Relaxed structures: P-3m1 SrZn2P2(10-11) on Fm-3m MgS(100)

4 cells of SrZn2P2(10-11) on 10 of MgS(100), with [1-210] along [01-3]; the film is strained by +3.6% and +0.7% in the plane and −0.8% along its normal. The learned potential PET-MAD placed the film on the substrate, for up to three pairs of terminations. DFT then relaxed up to 6 Å on each side of the interface, with the rest of the substrate held and the rest of the film rigid, and the same atoms of each slab alone.

The interface (70 Mg, 56 P, 70 S, 28 Sr and 56 Zn atoms), relaxed in r2SCAN+rVV10:
280
Lattice="3.6629 7.3259 0 -14.6518 7.3259 0 0 0 51.2" pbc="T T F"
S -1.833 1.828 6.634
S -9.159 5.491 6.634
S -5.496 5.491 6.634
S -1.833 5.491 6.634
S 1.83 5.491 6.634
S -12.822 9.153 6.634
S -9.159 9.153 6.634
S -5.496 9.154 6.634
S -1.833 9.153 6.634
S -9.159 12.816 6.634
Mg -3.666 3.662 6.817
Mg -0.003 3.662 6.817
Mg -10.992 7.325 6.817
Mg -7.329 7.325 6.817
Mg -3.666 7.325 6.817
Mg -0.003 7.325 6.817
Mg 3.66 7.325 6.817
Mg -10.992 10.988 6.817
Mg -7.329 10.988 6.817
Mg -3.666 10.988 6.817
Mg -1.832 1.831 9.245
Mg -9.158 5.494 9.245
Mg -5.495 5.494 9.245
Mg -1.832 5.494 9.245
Mg 1.831 5.494 9.245
Mg -12.82 9.156 9.245
Mg -9.158 9.156 9.245
Mg -5.495 9.156 9.245
Mg -1.832 9.156 9.245
Mg -9.158 12.819 9.245
S -3.664 3.66 9.325
S -0.001 3.66 9.325
S -10.989 7.323 9.325
S -7.327 7.323 9.325
S -3.664 7.323 9.325
S -0.001 7.323 9.325
S 3.662 7.323 9.325
S -10.989 10.986 9.325
S -7.327 10.986 9.325
S -3.664 10.986 9.325
Mg 0 0 11.889
S -1.831 1.832 11.889
Mg -7.326 3.663 11.889
Mg -3.663 3.663 11.889
Mg 0 3.663 11.889
S -9.157 5.494 11.889
S -5.494 5.494 11.889
S -1.832 5.494 11.889
S 1.831 5.494 11.889
Mg -10.989 7.326 11.889
Mg -7.326 7.326 11.889
Mg -3.663 7.326 11.889
Mg 0 7.326 11.889
S -12.82 9.157 11.889
S -9.157 9.157 11.889
S -5.494 9.157 11.889
S -1.831 9.157 11.889
Mg -10.989 10.989 11.889
Mg -7.326 10.989 11.889
S -9.157 12.82 11.889
S 0 0 14.479
Mg -1.831 1.832 14.479
S -7.326 3.663 14.479
S -3.663 3.663 14.479
S 0 3.663 14.479
Mg -9.157 5.494 14.479
Mg -5.494 5.494 14.479
Mg -1.832 5.494 14.479
Mg 1.831 5.494 14.479
S -10.989 7.326 14.479
S -7.326 7.326 14.479
S -3.663 7.326 14.479
S 0 7.326 14.479
Mg -12.82 9.157 14.479
Mg -9.157 9.157 14.479
Mg -5.494 9.157 14.479
Mg -1.831 9.157 14.479
S -10.989 10.989 14.479
S -7.326 10.989 14.479
Mg -9.157 12.82 14.479
Mg 0 0 17.069
S -1.831 1.832 17.069
Mg -7.326 3.663 17.069
Mg -3.663 3.663 17.069
Mg 0 3.663 17.069
S -9.157 5.494 17.069
S -5.494 5.494 17.069
S -1.832 5.494 17.069
S 1.831 5.494 17.069
Mg -10.989 7.326 17.069
Mg -7.326 7.326 17.069
Mg -3.663 7.326 17.069
Mg 0 7.326 17.069
S -12.82 9.157 17.069
S -9.157 9.157 17.069
S -5.494 9.157 17.069
S -1.831 9.157 17.069
Mg -10.989 10.989 17.069
Mg -7.326 10.989 17.069
S -9.157 12.82 17.069
S -0.005 3.68 19.569
S -14.62 7.338 19.597
S -7.333 7.334 19.648
Mg -1.842 1.783 19.663
S -3.682 3.614 19.656
Mg -9.152 5.488 19.714
Mg -5.519 5.459 19.713
Mg -1.885 5.471 19.656
Mg 1.871 5.499 19.689
S -3.693 7.307 19.697
S -0.007 7.267 19.664
S -10.971 7.351 19.674
Mg -5.522 9.144 19.686
Mg -1.816 9.094 19.685
Mg -12.77 9.216 19.686
Mg -9.175 9.238 19.705
S -3.672 10.928 19.65
S -10.994 11.035 19.68
S -7.288 10.998 19.72
Mg -9.137 12.802 19.712
Mg -0.049 3.655 21.957
Mg -14.532 7.383 22.043
Mg -7.4 7.369 22.141
Mg -3.615 10.861 22.134
S -1.763 1.744 22.223
Mg -3.67 3.543 22.219
Mg -0.04 7.222 22.232
Mg -10.999 7.434 22.189
S -5.57 5.4 22.29
S -1.903 5.379 22.271
S -9.071 5.497 22.34
Mg -3.727 7.195 22.272
S -1.793 9.034 22.325
S -12.854 9.293 22.319
S -9.173 9.255 22.274
S -9.133 12.924 22.285
S 1.813 5.537 22.408
S -5.499 9.096 22.438
Mg -7.317 11.118 22.428
Mg -10.981 11.097 22.605
Zn -2.557 5.054 25.085
Zn -0.869 8.737 25.087
Zn -9.023 10.281 25.232
P -2.537 2.694 25.413
Sr 0.511 3.365 25.427
Sr -7.71 5.222 25.38
P -0.624 6.367 25.403
Zn -10.862 6.694 25.353
Sr 2.263 7.083 25.363
P -7.101 11.656 25.361
P -8.859 7.965 25.464
Sr -5.843 8.876 25.469
P -11.105 11.386 25.535
P -4.625 6.078 25.683
P -12.967 7.743 25.668
P -2.897 9.764 25.744
Zn -11.174 9.156 26.543
Zn -9.315 12.775 26.5
Zn -4.641 3.768 26.551
Zn -2.826 7.431 26.567
Zn -2.074 2.424 27.787
Zn -0.194 6.096 27.782
Zn -8.445 7.81 27.821
Zn -6.631 11.463 27.791
P -0.085 3.709 28.455
P -8.353 5.478 28.489
P 1.759 7.377 28.469
P -6.512 9.147 28.508
Sr -11.753 11.796 28.642
Sr -5.315 6.304 28.664
Sr -13.586 8.116 28.668
Sr -3.492 9.981 28.695
P -10.55 8.89 28.845
P -8.715 12.524 28.828
P -4.12 3.441 28.886
P -2.262 7.098 28.875
Zn -2.163 4.745 29.568
Zn -10.418 6.53 29.552
Zn -0.325 8.408 29.574
Zn -8.59 10.191 29.567
Zn 0.345 3.453 30.887
Zn -7.896 5.284 30.887
Zn 2.177 7.116 30.887
Zn -6.065 8.947 30.887
P 0.47 1.112 31.626
P 2.302 4.775 31.626
P -5.94 6.606 31.626
P -4.108 10.269 31.626
Sr -4.749 3.721 31.789
Sr -2.918 7.384 31.789
Sr -11.159 9.215 31.789
Sr -9.328 12.878 31.789
P -1.726 4.499 31.95
P -9.968 6.331 31.95
P 0.105 8.162 31.95
P -8.137 9.994 31.95
Zn -1.606 2.158 32.69
Zn 0.225 5.821 32.69
Zn -8.016 7.653 32.69
Zn -6.185 11.316 32.69
Zn -5.527 6.388 34.016
Zn -13.768 8.22 34.016
Zn -3.695 10.051 34.016
Zn -11.937 11.883 34.016
P -5.401 4.048 34.755
P -3.57 7.711 34.755
P -11.811 9.542 34.755
P -9.98 13.205 34.755
Sr -2.379 4.825 34.917
Sr -10.621 6.656 34.917
Sr -0.548 8.488 34.917
Sr -8.79 10.319 34.917
P -1.188 1.941 35.079
P 0.644 5.604 35.079
P -7.598 7.435 35.079
P -5.767 11.098 35.079
Zn 0.764 3.263 35.818
Zn -7.478 5.094 35.818
Zn 2.595 6.926 35.818
Zn -5.646 8.757 35.818
Zn -4.988 3.83 37.144
Zn -3.157 7.493 37.144
Zn -11.398 9.324 37.144
Zn -9.567 12.987 37.144
P -3.031 5.152 37.883
P -11.273 6.984 37.883
P -1.2 8.815 37.883
P -9.441 10.646 37.883
Sr -1.841 2.266 38.045
Sr -0.009 5.929 38.045
Sr -8.251 7.761 38.045
Sr -6.419 11.424 38.045
P 1.182 3.045 38.207
P -7.06 4.877 38.207
P 3.014 6.708 38.207
P -5.228 8.54 38.207
Zn -5.108 6.199 38.947
Zn -13.349 8.03 38.947
Zn -3.276 9.862 38.947
Zn -11.518 11.693 38.947
Zn -2.618 4.934 40.273
Zn -10.86 6.766 40.273
Zn -0.787 8.597 40.273
Zn -9.028 10.428 40.273
P -2.476 2.578 40.967
P -0.645 6.241 40.967
P -8.887 8.072 40.967
P -7.055 11.735 40.967
Sr 0.549 3.36 41.154
Sr -7.693 5.191 41.154
Sr 2.38 7.023 41.154
Sr -5.861 8.854 41.154
P -4.678 5.974 41.348
P -12.92 7.805 41.348
P -2.847 9.637 41.348
P -11.088 11.468 41.348
Zn -4.525 3.606 42.055
Zn -2.693 7.269 42.055
Zn -10.935 9.1 42.055
Zn -9.103 12.763 42.055
Zn -1.885 2.289 43.279
Zn -0.054 5.952 43.279
Zn -8.295 7.784 43.279
Zn -6.464 11.447 43.279
P -0.052 3.662 44.172
P -8.293 5.493 44.172
P 1.78 7.325 44.172
P -6.462 9.156 44.172
Sr -5.271 6.271 44.334
Sr -13.513 8.103 44.334
Sr -3.44 9.934 44.334
Sr -11.681 11.766 44.334
P -4.119 3.407 44.467
P -2.288 7.07 44.467
P -10.529 8.902 44.467
P -8.698 12.564 44.467
Zn -2.136 4.703 44.607
Zn -10.377 6.535 44.607
Zn -0.304 8.366 44.607
Zn -8.546 10.198 44.607

The strained slab of P-3m1 SrZn2P2(10-11) alone (56 P, 28 Sr and 56 Zn atoms), relaxed in r2SCAN+rVV10:
140
Lattice="3.6629 7.3259 0 -14.6518 7.3259 0 0 0 33.6" pbc="T T F"
Zn -2.633 4.912 7.131
Zn -10.874 6.744 7.133
Zn -0.801 8.575 7.132
Zn -9.043 10.406 7.132
P -2.484 2.548 7.246
P -0.652 6.211 7.246
P -8.893 8.043 7.246
P -7.063 11.705 7.246
Sr 0.483 3.354 7.364
Sr -7.759 5.186 7.364
Sr 2.314 7.017 7.365
Sr -5.927 8.849 7.365
P -4.721 5.957 7.542
P -12.962 7.788 7.542
P -2.889 9.62 7.542
P -11.131 11.451 7.542
Zn -4.744 3.679 8.429
Zn -2.911 7.341 8.429
Zn -11.153 9.173 8.429
Zn -9.321 12.835 8.429
Zn -2.064 2.338 9.649
Zn -0.232 6.001 9.649
Zn -8.474 7.832 9.649
Zn -6.642 11.496 9.649
P -0.105 3.648 10.369
P -8.347 5.479 10.369
P 1.726 7.311 10.369
P -6.516 9.142 10.369
Sr -5.338 6.265 10.556
Sr -13.58 8.096 10.556
Sr -3.507 9.928 10.556
Sr -11.749 11.759 10.556
P -4.126 3.371 10.738
P -2.295 7.034 10.738
P -10.537 8.865 10.737
P -8.705 12.528 10.737
Zn -2.177 4.685 11.447
Zn -10.419 6.517 11.447
Zn -0.346 8.348 11.447
Zn -8.588 10.18 11.447
Zn 0.339 3.419 12.771
Zn -7.903 5.25 12.771
Zn 2.17 7.082 12.771
Zn -6.071 8.913 12.771
P 0.464 1.078 13.51
P 2.295 4.741 13.51
P -5.946 6.573 13.51
P -4.115 10.235 13.51
Sr -4.756 3.687 13.672
Sr -2.924 7.35 13.672
Sr -11.166 9.181 13.672
Sr -9.334 12.844 13.672
P -1.733 4.466 13.834
P -9.974 6.297 13.834
P 0.099 8.129 13.834
P -8.143 9.96 13.834
Zn -1.612 2.125 14.574
Zn 0.219 5.788 14.574
Zn -8.023 7.619 14.574
Zn -6.191 11.282 14.574
Zn -5.533 6.354 15.899
Zn -13.775 8.186 15.899
Zn -3.701 10.018 15.899
Zn -11.943 11.849 15.899
P -5.408 4.014 16.638
P -3.576 7.677 16.638
P -11.818 9.508 16.638
P -9.986 13.171 16.638
Sr -2.386 4.791 16.801
Sr -10.627 6.623 16.801
Sr -0.554 8.454 16.801
Sr -8.796 10.286 16.801
P -1.194 1.907 16.962
P 0.637 5.57 16.962
P -7.604 7.401 16.962
P -5.773 11.064 16.962
Zn 0.758 3.229 17.702
Zn -7.484 5.061 17.702
Zn 2.589 6.892 17.702
Zn -5.652 8.723 17.702
Zn -4.995 3.796 19.028
Zn -3.163 7.459 19.028
Zn -11.405 9.29 19.028
Zn -9.573 12.953 19.028
P -3.038 5.118 19.767
P -11.279 6.95 19.767
P -1.206 8.781 19.767
P -9.448 10.613 19.767
Sr -1.847 2.233 19.929
Sr -0.016 5.896 19.929
Sr -8.257 7.727 19.929
Sr -6.426 11.39 19.929
P 1.176 3.011 20.091
P -7.066 4.843 20.091
P 3.007 6.674 20.091
P -5.234 8.506 20.091
Zn -5.114 6.165 20.83
Zn -13.356 7.996 20.83
Zn -3.283 9.828 20.83
Zn -11.524 11.659 20.83
Zn -2.625 4.9 22.156
Zn -10.866 6.732 22.156
Zn -0.793 8.563 22.156
Zn -9.035 10.395 22.156
P -2.483 2.544 22.85
P -0.651 6.207 22.85
P -8.893 8.038 22.85
P -7.062 11.701 22.85
Sr 0.542 3.326 23.038
Sr -7.699 5.157 23.038
Sr 2.374 6.989 23.038
Sr -5.868 8.82 23.038
P -4.684 5.94 23.231
P -12.926 7.771 23.231
P -2.853 9.603 23.231
P -11.095 11.434 23.231
Zn -4.531 3.572 23.939
Zn -2.7 7.235 23.939
Zn -10.941 9.066 23.939
Zn -9.11 12.729 23.939
Zn -1.892 2.255 25.163
Zn -0.06 5.918 25.163
Zn -8.302 7.75 25.163
Zn -6.47 11.413 25.163
P -0.058 3.628 26.055
P -8.3 5.46 26.055
P 1.773 7.291 26.055
P -6.468 9.123 26.055
Sr -5.278 6.238 26.217
Sr -13.519 8.069 26.217
Sr -3.446 9.901 26.217
Sr -11.688 11.732 26.217
P -4.125 3.373 26.35
P -2.294 7.036 26.35
P -10.536 8.868 26.35
P -8.704 12.531 26.35
Zn -2.142 4.669 26.491
Zn -10.384 6.501 26.491
Zn -0.311 8.332 26.491
Zn -8.553 10.164 26.491
